Relaxed surfaces of Mn5SiB2 (I4/mcm)

Miller indices refer to the conventional cell with roughly a = 5.6 Å, c = 10.4 Å. A slab's termination, or an adsorbate's site, needn't be the most stable one. Unless it was free, the lattice is the bulk crystal's, which may come from another functional.

A (001) slab (8 B, 20 Mn and 4 Si atoms, net moment 43.8 μB), relaxed in r2SCAN:
32
Lattice="5.5842 0 0 0 5.5842 0 0 0 24.6797" pbc="T T F"
Si 0 0 7.057
Mn 3.763 1.001 8.27
Mn 1.001 1.821 8.27
Mn 4.583 3.763 8.27
Mn 1.821 4.583 8.27
Mn 0 0 9.702
B 2.143 0.661 9.708
B 4.923 2.143 9.708
Mn 2.792 2.792 9.736
B 0.661 3.441 9.708
B 3.441 4.923 9.708
Mn 3.75 0.937 11.143
Mn 0.937 1.834 11.143
Mn 4.647 3.75 11.143
Mn 1.834 4.647 11.143
Si 2.792 2.792 12.314
Si 0 0 12.366
Mn 1.855 0.958 13.537
Mn 4.626 1.855 13.537
Mn 0.958 3.73 13.537
Mn 3.73 4.626 13.537
Mn 0 0 14.943
B 3.453 0.649 14.972
B 0.649 2.131 14.972
Mn 2.792 2.792 14.978
B 4.935 3.453 14.972
B 2.131 4.935 14.972
Mn 1.791 0.971 16.41
Mn 4.613 1.791 16.41
Mn 0.971 3.793 16.41
Mn 3.793 4.613 16.41
Si 2.792 2.792 17.623

A (001) slab (8 B, 20 Mn and 4 Si atoms, net moment 44.6 μB), relaxed in r2SCAN with the first 16 atoms held:
32
Lattice="5.5842 0 0 0 5.5842 0 0 0 23.4978" pbc="T T F"
Mn 0 0 9.74
B 2.131 0.661 9.74
B 4.923 2.131 9.74
Mn 2.792 2.792 9.74
B 0.661 3.453 9.74
B 3.453 4.923 9.74
Mn 3.74 0.948 11.158
Mn 0.948 1.844 11.158
Mn 4.636 3.74 11.158
Mn 1.844 4.636 11.158
Si 0 0 12.34
Si 2.792 2.792 12.34
Mn 1.844 0.948 13.522
Mn 4.636 1.844 13.522
Mn 0.948 3.74 13.522
Mn 3.74 4.636 13.522
Si 0 0 7.168
Si 2.792 2.792 7.168
Mn 3.776 0.983 8.314
Mn 0.983 1.809 8.314
Mn 4.601 3.776 8.314
Mn 1.809 4.601 8.314
B 3.448 0.655 14.936
B 0.655 2.137 14.936
B 4.929 3.448 14.936
B 2.137 4.929 14.936
Mn 0 0 14.951
Mn 2.792 2.792 14.951
Mn 1.803 0.989 16.392
Mn 4.595 1.803 16.392
Mn 0.989 3.782 16.392
Mn 3.782 4.595 16.392

A (102) slab (24 B, 60 Mn and 12 Si atoms, net moment 142.3 μB), relaxed in r2SCAN:
96
Lattice="5.5842 0 0 0 15.2606 0 0 0 24.6948" pbc="T T F"
B 3.515 0.426 7.232
B 2.069 8.056 7.232
Mn 4.517 2.321 7.287
Mn 1.784 5.97 7.252
Mn 1.067 9.951 7.287
Mn 3.8 13.6 7.252
Mn 0.072 0.011 7.381
Mn 5.512 7.641 7.381
Si 2.675 3.829 7.487
Si 2.909 11.459 7.487
Mn 4.567 5.276 7.779
Mn 1.017 12.906 7.779
B 3.389 7.165 8.007
B 2.195 14.795 8.007
Mn 1.993 1.676 8.101
Mn 3.591 9.306 8.101
B 0.6 6.086 9.026
B 4.984 13.716 9.026
Mn 0.954 3.955 9.159
Mn 4.63 11.586 9.159
Mn 3.797 0.24 9.346
Mn 1.787 7.87 9.346
Si 0.022 1.77 9.414
Si 5.563 9.401 9.414
Mn 2.77 5.58 9.493
Mn 2.814 13.21 9.493
Mn 3.741 3.271 9.688
Mn 1.843 10.901 9.688
B 4.905 5.105 9.947
Mn 4.597 7.246 9.863
B 0.679 12.735 9.947
Mn 0.987 14.876 9.863
Mn 1.827 1.894 11.004
B 2.131 4.024 10.954
Mn 3.757 9.525 11.004
B 3.453 11.654 10.954
Mn 0.949 5.856 11.167
Mn 4.635 13.486 11.167
Mn 5.579 3.548 11.402
Si 2.787 7.372 11.41
Mn 0.006 11.178 11.402
Si 2.797 15.002 11.41
Mn 4.648 1.26 11.609
Mn 0.936 8.89 11.609
B 3.457 3.057 11.838
Mn 3.731 5.205 11.784
B 2.127 10.688 11.838
Mn 1.853 12.836 11.784
B 0.665 1.986 12.857
Mn 4.645 7.469 12.911
B 4.919 9.617 12.857
Mn 0.939 15.099 12.911
Mn 1.856 3.784 13.086
Mn 3.728 11.414 13.086
Mn 2.787 1.496 13.293
Si 0.005 5.302 13.284
Mn 2.798 9.127 13.293
Si 5.579 12.932 13.284
Mn 1.843 6.818 13.527
Mn 3.741 14.449 13.527
B 4.923 1.02 13.741
Mn 4.619 3.149 13.691
B 0.661 8.65 13.741
Mn 0.965 10.78 13.691
B 3.471 7.569 14.748
B 2.113 15.2 14.748
Mn 3.779 5.428 14.832
Mn 1.805 13.059 14.832
Mn 0.949 1.773 15.007
Mn 4.635 9.403 15.007
Mn 0.022 7.094 15.202
Mn 5.562 14.724 15.202
Si 2.814 3.274 15.281
Mn 1.005 4.804 15.349
Si 2.771 10.904 15.281
Mn 4.58 12.435 15.349
Mn 3.746 1.088 15.536
Mn 1.838 8.719 15.536
B 2.192 6.588 15.669
B 3.392 14.218 15.669
Mn 4.785 3.368 16.594
Mn 0.799 10.998 16.594
B 4.987 5.509 16.688
B 0.597 13.139 16.688
Mn 3.81 7.398 16.916
Mn 1.775 15.028 16.916
Si 5.467 1.215 17.208
Si 0.117 8.845 17.208
Mn 2.864 5.033 17.314
Mn 2.72 12.664 17.314
Mn 1.725 2.723 17.407
Mn 1.008 6.704 17.443
Mn 3.859 10.353 17.407
Mn 4.576 14.335 17.443
B 0.723 4.618 17.463
B 4.861 12.248 17.463

A (110) slab (12 B, 30 Mn and 6 Si atoms, net moment 69.8 μB), relaxed in r2SCAN with the first 19 atoms held:
48
Lattice="6.5292 0 0 -1.7532 6.2894 0 0 0 25.7199" pbc="T T F"
B 3.582 4.717 10.683
Mn 2.323 0.715 11.089
Mn 0.065 2.43 11.089
Mn 0 0 11.722
Si 4.459 1.572 11.722
Mn 2.388 3.145 11.722
Si 0.317 4.717 11.722
Mn 4.711 3.859 12.355
Mn 2.453 5.575 12.355
B 1.194 1.572 12.761
Mn 5.783 1.362 13.696
Mn 3.134 1.783 13.696
Mn 0.876 3.498 13.696
B 3.017 3.972 13.696
B 4.147 5.462 13.696
Mn -0.241 5.936 13.696
B 1.194 1.572 14.631
Mn 4.711 3.859 15.037
Mn 2.453 5.575 15.037
Mn 4.659 3.899 7.168
Mn 2.505 5.535 7.168
Mn 0.16 0.21 7.472
Mn 2.228 2.935 7.472
Si 4.459 1.572 7.602
Si 0.317 4.717 7.602
Mn 2.498 0.582 8.594
Mn -0.11 2.563 8.594
B 3.582 4.717 8.814
Mn 5.044 0.371 9.716
B 0.642 0.846 9.711
B 1.746 2.299 9.711
Mn 3.874 2.774 9.716
Mn 1.632 4.476 9.716
Mn -0.997 4.958 9.716
Mn 0.005 0.006 15.632
Mn 2.383 3.139 15.632
Si 4.459 1.572 15.721
Si 0.317 4.717 15.721
Mn 2.329 0.711 16.372
Mn 0.059 2.434 16.372
B 3.582 4.717 16.617
B 0.651 0.857 17.568
B 1.737 2.287 17.568
Mn 5.143 0.336 17.687
Mn 3.774 2.809 17.687
Mn 1.692 4.39 17.687
Mn -1.058 5.044 17.687
B 3.582 4.717 18.417

A (112) slab (16 B, 40 Mn and 8 Si atoms, net moment 93.6 μB), relaxed in r2SCAN with the first 25 atoms held:
64
Lattice="6.5292 0 0 0 7.8972 0 0 0 26.5056" pbc="T T F"
Mn 1.818 4.582 10.999
Mn 1.818 7.264 10.999
B 3.513 5.923 11.112
Mn 4.887 1.974 11.647
Si 6.212 0 11.857
B 2.947 1.039 11.857
B 2.947 2.909 11.857
Si 6.212 3.949 11.857
Mn 1.007 1.974 12.067
B 2.382 5.923 12.602
Mn 4.077 4.582 12.715
Mn 4.077 7.264 12.715
Mn 0.241 5.923 13.076
Mn 1.753 0 13.429
Mn 1.753 3.949 13.429
Mn 3.266 1.974 13.783
Mn 5.959 0.633 14.144
Mn 5.959 3.315 14.144
B 1.125 1.974 14.257
Mn 2.499 5.923 14.791
Si 3.824 0 15.002
Si 3.824 3.949 15.002
B 0.559 4.988 15.002
B 0.559 6.858 15.002
Mn 5.148 5.923 15.212
Mn 0.065 4.305 6.98
Mn 0.065 7.541 6.98
Mn 1.452 1.974 7.493
Mn 4.222 0.608 7.881
B 5.882 1.974 7.892
Mn 4.222 3.341 7.881
Si 2.08 4.019 8.589
Si 2.08 7.827 8.589
B 5.333 5.027 8.692
B 5.333 6.819 8.692
Mn 0.782 5.923 8.901
Mn 3.454 5.923 8.996
Mn 6.472 0.601 9.517
B 4.799 1.974 9.47
Mn 6.472 3.348 9.517
Mn 2.633 1.974 9.891
Mn 4.142 0.006 10.299
Mn 4.142 3.943 10.299
Mn 5.588 5.923 10.679
B 6.528 1.974 15.706
Mn 1.679 0.626 15.877
Mn 1.679 3.323 15.877
Mn 4.423 1.974 16.168
Mn 5.894 3.957 16.551
Mn 5.894 7.889 16.551
Mn 0.861 5.923 16.961
B 5.233 5.923 17.337
Mn 3.566 4.482 17.409
Mn 3.566 7.364 17.409
Mn 0.061 1.974 17.816
B 4.732 1.098 18.1
B 4.732 2.851 18.1
Mn 2.761 1.974 18.216
Si 1.367 0.061 18.256
Si 1.367 3.888 18.256
B 4.196 5.923 18.788
Mn 5.712 4.521 18.978
Mn 5.712 7.324 18.978
Mn 2.176 5.923 19.316

A (213) slab (24 B, 60 Mn and 12 Si atoms, net moment 141.8 μB), relaxed in r2SCAN with the first 35 atoms held:
96
Lattice="6.5292 0 0 2.388 12.2561 0 0 0 25.9528" pbc="T T F"
Mn 0 0 10.708
Mn 2.323 4.612 11.193
Si 4.459 8.036 11.214
B 7.158 5.937 11.427
B 7.723 9.041 11.481
Mn 3.134 9.998 11.518
Mn 4.206 0.429 11.561
Mn 1.512 1.818 11.556
Mn 6.529 3.816 11.721
Mn 5.017 5.815 11.886
Mn 2.323 7.204 11.881
Mn 5.783 9.89 11.924
B 5.901 1.696 12.014
B 7.723 10.848 11.961
Mn 4.206 3.021 12.249
Si 4.459 11.853 12.227
Mn 6.529 7.633 12.734
Si 2.071 3.413 13.241
Mn 8.852 12.245 13.219
B 4.77 1.314 13.454
B 5.335 4.418 13.507
Mn 7.275 5.375 13.544
Mn 4.206 8.062 13.587
Mn 8.042 9.45 13.582
Mn 6.529 11.449 13.747
Mn 2.629 1.192 13.912
Mn 6.464 2.581 13.907
Mn 3.395 5.267 13.95
B 5.335 6.225 13.987
B 5.901 9.329 14.041
Si 2.071 7.229 14.254
Mn 4.206 10.654 14.275
Mn 4.141 3.01 14.76
Mn 6.464 7.622 15.245
Si 8.6 11.046 15.267
Mn 4.842 1.732 7.044
Si 6.949 5.052 7.096
Mn 2.35 0.832 7.397
B 3.032 2.91 7.5
B 3.564 6.059 7.546
Mn 2.573 9.601 7.486
Mn 6.231 10.976 7.473
Mn 5.521 6.91 7.592
Mn 4.695 4.302 7.712
Mn 0.788 2.802 7.79
B 3.565 7.741 7.928
Mn 1.681 6.851 8.006
B 4.114 10.993 7.999
Si 6.909 8.781 8.065
Mn 0.061 0.048 8.253
Mn 2.361 4.608 8.552
Mn 4.711 9.177 8.99
Si 4.425 0.417 9.119
B 3.051 10.549 9.41
B 1.197 1.413 9.455
Mn 6.59 5.053 9.537
Mn 3.117 2.347 9.561
Mn 3.855 6.415 9.609
Mn 2.396 8.447 9.704
Mn 7.42 10.443 9.831
Mn 5.785 2.227 9.919
B 1.181 3.224 9.921
Mn 4.721 11.847 9.853
B 1.755 6.294 10.017
Si 4.453 4.202 10.161
Mn 6.605 7.659 10.215
Mn 4.878 0.764 15.536
B 4.777 8.967 15.458
B 5.341 12.04 15.544
Mn 5.651 4.83 15.634
Mn 1.809 3.413 15.654
Mn 4.144 6.823 15.765
Mn 1.016 0.647 15.913
Mn 2.677 8.827 15.874
Mn 6.467 10.218 15.932
B 2.942 1.592 16.011
B 3.487 4.697 16.069
Si 6.219 2.57 16.307
Mn 1.827 6.054 16.339
Mn 4.17 10.644 16.911
Mn 4.074 2.945 17.221
Si 6.242 6.476 17.418
Mn 4.861 8.396 17.489
B 2.397 4.313 17.595
Mn 3.35 0.211 17.669
B 2.963 7.477 17.651
Mn 8.367 10.984 17.72
Mn 7.533 8.429 17.84
Mn 4.112 5.616 17.921
B 2.958 9.207 17.923
B 1.113 0.097 17.97
Mn 6.663 4.167 18.02
Mn 1.795 2.179 18.112
Mn 5.83 1.279 18.42
Si 6.101 10.238 18.375
Mn 1.786 6.035 18.961

A (114) slab (20 B, 50 Mn and 10 Si atoms, net moment 103.7 μB), relaxed in r2SCAN with the first 26 atoms held:
80
Lattice="7.8972 0 0 3.9486 9.4554 0 0 0 24.8877" pbc="T T F"
Mn 8.531 8.586 10.496
Mn 11.212 8.586 10.496
Mn 1.974 2.609 11.036
B 5.923 5.289 10.969
Mn 5.923 7.466 11.233
B 2.909 4.509 11.483
B 8.937 4.509 11.483
Mn 5.923 1.551 11.733
Mn 9.872 6.408 11.93
B 5.923 3.728 11.997
Mn 0.633 0.431 12.47
Mn 3.315 0.431 12.47
Mn 3.949 2.86 12.569
Mn 7.897 2.86 12.569
Si 3.949 7.587 12.569
Si 7.897 7.587 12.569
Mn 4.582 5.288 12.667
Mn 7.264 5.288 12.667
B 1.974 1.992 13.14
Mn 9.872 8.766 13.208
Mn 1.974 4.168 13.405
B 4.988 1.211 13.654
B 6.858 1.211 13.654
Mn 5.923 7.708 13.904
Mn 5.923 3.11 14.101
B 1.974 0.43 14.169
Mn 5.923 8.105 7.283
B 5.07 1.769 7.364
B 6.776 1.769 7.364
Mn 5.923 3.567 7.694
B 1.974 0.842 7.761
Mn 4.019 0.041 8.008
Mn 7.827 0.041 8.008
Si 3.971 4.772 8.124
Si 7.875 4.772 8.124
Mn 3.37 7.023 8.15
Mn 8.476 7.023 8.15
Mn 3.337 2.457 8.243
Mn 8.509 2.457 8.243
B 9.872 8.554 8.792
Mn 5.923 5.915 8.986
Mn 5.923 1.261 9.182
B 4.998 7.832 9.291
B 6.848 7.832 9.291
Mn 9.872 4.838 9.464
Mn 1.974 0.236 9.815
B 9.872 7.014 9.829
Mn 4.579 3.738 10.295
Mn 7.266 3.738 10.295
Si 3.929 1.434 10.379
Si 7.917 1.434 10.379
Mn 3.944 6.153 10.402
Mn 7.902 6.153 10.402
Si 3.962 4.272 14.715
Si 7.884 4.272 14.715
Mn 3.347 6.591 14.715
Mn 8.499 6.591 14.715
Mn 3.948 9.027 14.743
Mn 7.898 9.027 14.743
Mn 3.322 1.979 14.844
Mn 8.524 1.979 14.844
B 9.872 8.169 15.323
Mn 5.923 5.469 15.426
Mn 5.923 0.876 15.676
B 5.029 7.388 15.82
B 6.817 7.388 15.82
Mn 1.974 4.487 15.985
Mn 5.923 9.28 16.211
B 9.872 6.645 16.39
Mn 4.658 3.256 16.771
Mn 7.188 3.256 16.771
Si 3.918 0.98 17.035
Si 7.928 0.98 17.035
Mn 8.452 8.148 16.986
Mn 11.291 8.148 16.986
Mn 3.874 5.616 17.17
Mn 7.972 5.616 17.17
Mn 1.974 2.379 17.379
B 5.923 4.778 17.495
Mn 5.923 7.015 17.825
